Relaxed surfaces of ZrGe2 (Cmcm)

Miller indices refer to the conventional cell with roughly a = 3.8 Å, b = 15.0 Å, c = 3.7 Å. A slab's termination, or an adsorbate's site, needn't be the most stable one. Unless it was free, the lattice is the bulk crystal's, which may come from another functional.

A (021) slab (20 Ge and 10 Zr atoms), relaxed in PBEsol:
30
Lattice="3.7988 0 0 1.8994 8.3497 0 0 0 30.9216" pbc="T T F"
Ge 3.799 5.78 7.566
Ge 3.799 1.984 7.816
Zr 1.899 7.576 8.675
Zr 1.899 4.069 8.875
Ge 1.899 1.233 9.412
Ge 3.799 6.063 10.018
Ge 3.799 3.606 10.784
Ge 3.799 0.35 11.244
Zr 1.899 5.906 11.993
Zr 1.899 2.269 12.26
Ge 3.799 7.856 12.914
Ge 3.799 4.413 13.304
Ge 3.799 2.022 14.226
Ge 1.899 7.009 14.631
Zr 1.899 4.229 15.316
Zr 1.899 0.591 15.605
Ge 3.799 6.161 16.291
Ge 3.799 2.798 16.696
Ge 3.799 0.408 17.618
Ge 1.899 5.314 18.007
Zr 1.899 2.551 18.661
Zr 3.799 7.264 18.929
Ge 3.799 4.47 19.678
Ge 3.799 1.215 20.138
Ge 1.899 7.107 20.903
Ge 1.899 3.587 21.51
Zr 1.899 0.751 22.047
Zr 3.799 5.594 22.246
Ge 3.799 2.837 23.105
Ge 1.899 7.39 23.356

A (131) slab (20 Ge and 10 Zr atoms), relaxed in PBEsol:
30
Lattice="5.3479 0 0 1.3004 8.4637 0 0 0 24.7531" pbc="T T F"
Ge 3.411 6.348 7.346
Ge 0.698 1.065 7.579
Ge 3.421 1.051 7.603
Ge 2.001 4.278 7.608
Zr 4.678 3.649 7.703
Zr 6.061 6.934 7.911
Ge 6.074 5.042 9.83
Zr 2.056 2.378 9.877
Ge 2.045 8.286 9.97
Ge 4.709 8.278 9.969
Ge 4.728 2.861 10.209
Zr 3.369 5.701 10.153
Zr 4.765 1.072 12.25
Ge 3.405 3.871 12.225
Ge 2.058 6.986 12.367
Ge 4.736 7.001 12.386
Ge 2.089 1.652 12.528
Zr 0.729 4.452 12.503
Ge 0.767 2.663 14.544
Zr 3.425 8.286 14.6
Ge 2.086 5.71 14.784
Ge 4.749 5.702 14.784
Ge 4.769 0.482 14.923
Zr 3.439 3.145 14.876
Zr 6.082 7.053 16.842
Ge 3.494 1.245 17.145
Zr 0.816 1.875 17.051
Ge 2.073 4.473 17.15
Ge 4.797 4.459 17.174
Ge 3.384 7.639 17.407

A (010) slab (8 Ge and 4 Zr atoms), relaxed in PBEsol:
12
Lattice="3.7643 0 0 0 3.7988 0 0 0 28.1283" pbc="T T F"
Ge 0.941 0 7.616
Zr 2.823 1.899 8.193
Ge 2.823 0 10.339
Ge 0.941 1.899 10.349
Zr 0.941 0 12.52
Ge 2.823 1.899 13.166
Ge 0.941 1.899 14.962
Zr 2.823 0 15.609
Ge 0.941 0 17.789
Ge 2.823 1.899 17.779
Zr 0.941 1.899 19.935
Ge 2.823 0 20.512

A (001) slab (16 Ge and 8 Zr atoms), relaxed in PBEsol:
24
Lattice="3.7988 0 0 1.8994 7.4531 0 0 0 28.1749" pbc="T T F"
Ge 1.899 0.587 7.398
Ge 3.799 3.783 7.493
Zr 1.899 5.954 7.636
Zr 3.799 1.532 9.316
Ge 1.899 3.71 9.267
Ge 3.799 6.574 9.438
Ge 1.899 0.922 11.246
Ge 3.799 3.721 11.239
Zr 1.899 5.887 11.293
Zr 3.799 1.553 13.144
Ge 1.899 3.717 13.124
Ge 3.799 6.583 13.144
Ge 1.899 0.87 15.031
Zr 1.899 5.9 15.031
Ge 3.799 3.736 15.051
Zr 3.799 1.566 16.882
Ge 1.899 3.733 16.936
Ge 3.799 6.531 16.929
Ge 1.899 0.879 18.736
Ge 3.799 3.743 18.908
Zr 1.899 5.921 18.859
Zr 3.799 1.499 20.539
Ge 1.899 3.67 20.682
Ge 3.799 6.867 20.777

A (130) slab (20 Ge and 10 Zr atoms), relaxed in PBEsol:
30
Lattice="3.7643 0 0 0 9.3818 0 0 0 28.5861" pbc="T T F"
Ge 0.941 0.655 7.429
Ge 0.941 6.361 7.544
Zr 0.941 3.413 7.912
Ge 2.823 5.192 8.743
Zr 2.823 8.177 8.822
Ge 2.823 1.62 8.943
Ge 0.941 2.833 10.56
Zr 0.941 5.72 10.723
Ge 0.941 8.858 10.657
Ge 2.823 7.437 11.763
Zr 2.823 1.107 11.867
Ge 2.823 3.979 12.033
Ge 0.941 5.12 13.544
Zr 0.941 7.986 13.714
Ge 0.941 1.713 13.765
Ge 2.823 0.289 14.821
Zr 2.823 3.398 14.872
Ge 2.823 6.263 15.042
Ge 0.941 7.404 16.554
Zr 0.941 0.895 16.719
Ge 0.941 3.947 16.824
Ge 2.823 2.525 17.93
Zr 2.823 5.663 17.863
Ge 2.823 8.551 18.026
Ge 0.941 0.382 19.644
Zr 0.941 3.207 19.764
Ge 0.941 6.192 19.843
Zr 2.823 7.97 20.675
Ge 2.823 5.023 21.042
Ge 2.823 1.347 21.157
